Relaxed surfaces of Y2W3O12 (Pbcn)

Miller indices refer to the conventional cell with roughly a = 13.9 Å, b = 10.0 Å, c = 10.1 Å. A slab's termination, or an adsorbate's site, needn't be the most stable one. Unless it was free, the lattice is the bulk crystal's, which may come from another functional.

A (100) slab with H added as an adsorbate (HO48W12Y8, net moment 1 μB), relaxed in r2SCAN+U with the first 20 atoms held:
69
Lattice="10.0546 0 0 0 10.1613 0 0 0 28.9703" pbc="T T F"
O 3.188 0.343 6.412
O 6.855 5.41 6.425
O 3.613 2.977 7.472
O 6.436 8.054 7.466
O 5.761 0.919 7.585
O 4.28 6.004 7.582
W 3.978 1.219 7.651
W 6.063 6.298 7.655
Y 2.634 4.76 8.246
Y 7.408 9.837 8.245
O 0.789 3.47 8.48
O 9.256 8.553 8.481
O 8.806 1.392 8.585
O 1.237 6.471 8.587
O 3.355 0.663 9.244
O 6.678 5.751 9.254
W 9.79 2.521 9.547
W 0.252 7.601 9.548
O 3.199 4.502 10.325
O 6.845 9.576 10.324
O 8.724 3.614 10.452
O 1.312 8.692 10.462
O 0.751 1.615 10.691
O 9.287 6.693 10.685
Y 2.5 0.276 11.237
Y 7.541 5.361 11.236
O 5.706 4.117 11.738
O 4.323 9.17 11.702
W 3.952 3.879 11.826
W 6.079 8.953 11.817
O 3.576 2.154 11.982
O 6.477 7.233 11.997
O 3.307 4.771 13.215
O 6.69 9.875 13.196
O 8.407 4.801 13.252
O 1.713 9.898 13.286
O 8.636 2.161 14.429
O 1.437 7.252 14.457
W 9.01 3.879 14.635
W 1.042 8.973 14.64
O 9.338 9.19 14.688
O 0.704 4.121 14.8
Y 7.534 0.302 15.215
Y 2.532 5.411 15.237
O 5.803 1.7 15.736
O 4.227 6.817 15.726
O 3.822 3.775 16.13
O 8.197 4.473 16.12
O 6.324 8.764 16.06
O 1.738 9.583 16.17
W 4.849 2.578 16.948
W 5.226 7.671 16.923
O 8.405 0.697 17.161
O 1.659 5.918 17.204
O 3.826 1.439 17.844
O 6.173 6.472 17.859
O 4.165 8.612 17.979
O 5.978 3.397 18.066
Y 7.665 4.86 18.164
Y 2.297 9.997 18.24
O 9.189 6.336 18.61
W 0.929 6.467 18.747
O 0.763 1.165 18.843
W 8.947 1.359 18.76
O 9.179 3.361 19.064
O 1.427 8.162 19.093
H 10.03 3.607 19.463
O 1.426 5.386 19.99
O 8.051 0.773 20.095

A (100) slab with H added as an adsorbate (HO48W12Y8, net moment 1 μB), relaxed in r2SCAN+U with the first 20 atoms held:
69
Lattice="10.0546 0 0 0 10.1613 0 0 0 28.9703" pbc="T T F"
O 3.188 0.343 6.412
O 6.855 5.41 6.425
O 3.613 2.977 7.472
O 6.436 8.054 7.466
O 5.761 0.919 7.585
O 4.28 6.004 7.582
W 3.978 1.219 7.651
W 6.063 6.298 7.655
Y 2.634 4.76 8.246
Y 7.408 9.837 8.245
O 0.789 3.47 8.48
O 9.256 8.553 8.481
O 8.806 1.392 8.585
O 1.237 6.471 8.587
O 3.355 0.663 9.244
O 6.678 5.751 9.254
W 9.79 2.521 9.547
W 0.252 7.601 9.548
O 3.199 4.502 10.325
O 6.845 9.576 10.324
O 8.729 3.617 10.456
O 1.32 8.691 10.453
O 0.753 1.612 10.687
O 9.29 6.696 10.692
Y 2.504 0.277 11.234
Y 7.537 5.36 11.237
O 5.711 4.096 11.712
W 3.956 3.877 11.82
W 6.102 8.966 11.836
O 4.348 9.213 11.751
O 3.558 2.157 11.995
O 6.472 7.238 11.995
O 3.333 4.801 13.195
O 1.658 9.84 13.244
O 6.757 9.857 13.219
O 8.314 4.771 13.275
O 8.59 2.12 14.446
O 1.427 7.195 14.45
W 8.971 3.842 14.63
W 1.056 8.921 14.631
O 0.67 4.081 14.704
O 9.363 9.163 14.799
Y 2.494 5.326 15.216
Y 7.541 0.273 15.282
O 5.763 1.593 15.786
O 4.244 6.648 15.835
O 3.601 3.511 15.935
O 6.326 8.678 16.03
O 8.235 4.438 16.149
O 1.87 9.52 16.109
W 4.697 2.492 16.887
W 5.274 7.58 16.947
O 1.624 5.658 17.211
O 8.373 0.729 17.262
O 3.755 1.353 17.885
O 5.688 3.535 17.921
O 6.281 6.485 17.922
O 4.245 8.53 18.036
Y 7.61 4.704 18.206
Y 2.361 9.782 18.196
O 0.695 0.785 18.838
W 1.012 6.22 18.804
W 8.984 1.208 18.902
O 9.279 5.945 18.882
O 1.407 7.97 18.983
O 8.371 2.909 19.091
O 1.791 5.333 20.047
O 8.537 0.526 20.62
H 7.982 9.915 20.742

A (100) slab with H added as an adsorbate (HO48W12Y8, net moment 1 μB), relaxed in r2SCAN+U with the first 20 atoms held:
69
Lattice="10.0546 0 0 0 10.1613 0 0 0 28.9703" pbc="T T F"
O 3.188 0.343 6.412
O 6.855 5.41 6.425
O 3.613 2.977 7.472
O 6.436 8.054 7.466
O 5.761 0.919 7.585
O 4.28 6.004 7.582
W 3.978 1.219 7.651
W 6.063 6.298 7.655
Y 2.634 4.76 8.246
Y 7.408 9.837 8.245
O 0.789 3.47 8.48
O 9.256 8.553 8.481
O 8.806 1.392 8.585
O 1.237 6.471 8.587
O 3.355 0.663 9.244
O 6.678 5.751 9.254
W 9.79 2.521 9.547
W 0.252 7.601 9.548
O 3.199 4.502 10.325
O 6.845 9.576 10.324
O 1.322 8.692 10.449
O 8.729 3.617 10.456
O 0.753 1.613 10.686
O 9.29 6.697 10.694
Y 2.506 0.278 11.234
Y 7.538 5.36 11.237
O 5.712 4.093 11.707
W 3.957 3.878 11.82
W 6.106 8.967 11.838
O 4.352 9.219 11.759
O 3.555 2.16 11.998
O 6.47 7.237 11.994
O 3.341 4.807 13.195
O 1.645 9.836 13.236
O 6.768 9.852 13.22
O 8.301 4.761 13.279
O 8.595 2.117 14.462
O 1.433 7.197 14.453
W 8.971 3.841 14.633
W 1.061 8.923 14.632
O 0.67 4.084 14.692
O 9.37 9.164 14.82
Y 2.493 5.323 15.216
Y 7.539 0.268 15.288
O 5.768 1.602 15.773
O 3.58 3.493 15.926
O 4.253 6.625 15.852
O 6.309 8.68 16.028
O 1.894 9.527 16.095
O 8.249 4.442 16.157
W 4.697 2.494 16.876
W 5.274 7.577 16.956
O 1.615 5.66 17.21
O 8.345 0.713 17.284
O 3.777 1.349 17.886
O 5.68 3.558 17.896
O 6.296 6.5 17.936
O 4.235 8.521 18.041
Y 7.609 4.707 18.208
Y 2.364 9.793 18.188
O 0.702 0.82 18.798
W 1.009 6.232 18.801
W 8.985 1.213 18.905
O 9.281 5.934 18.897
O 1.38 7.991 18.96
O 8.339 2.902 19.101
O 1.809 5.369 20.047
O 8.605 0.538 20.641
H 8.066 9.919 20.785
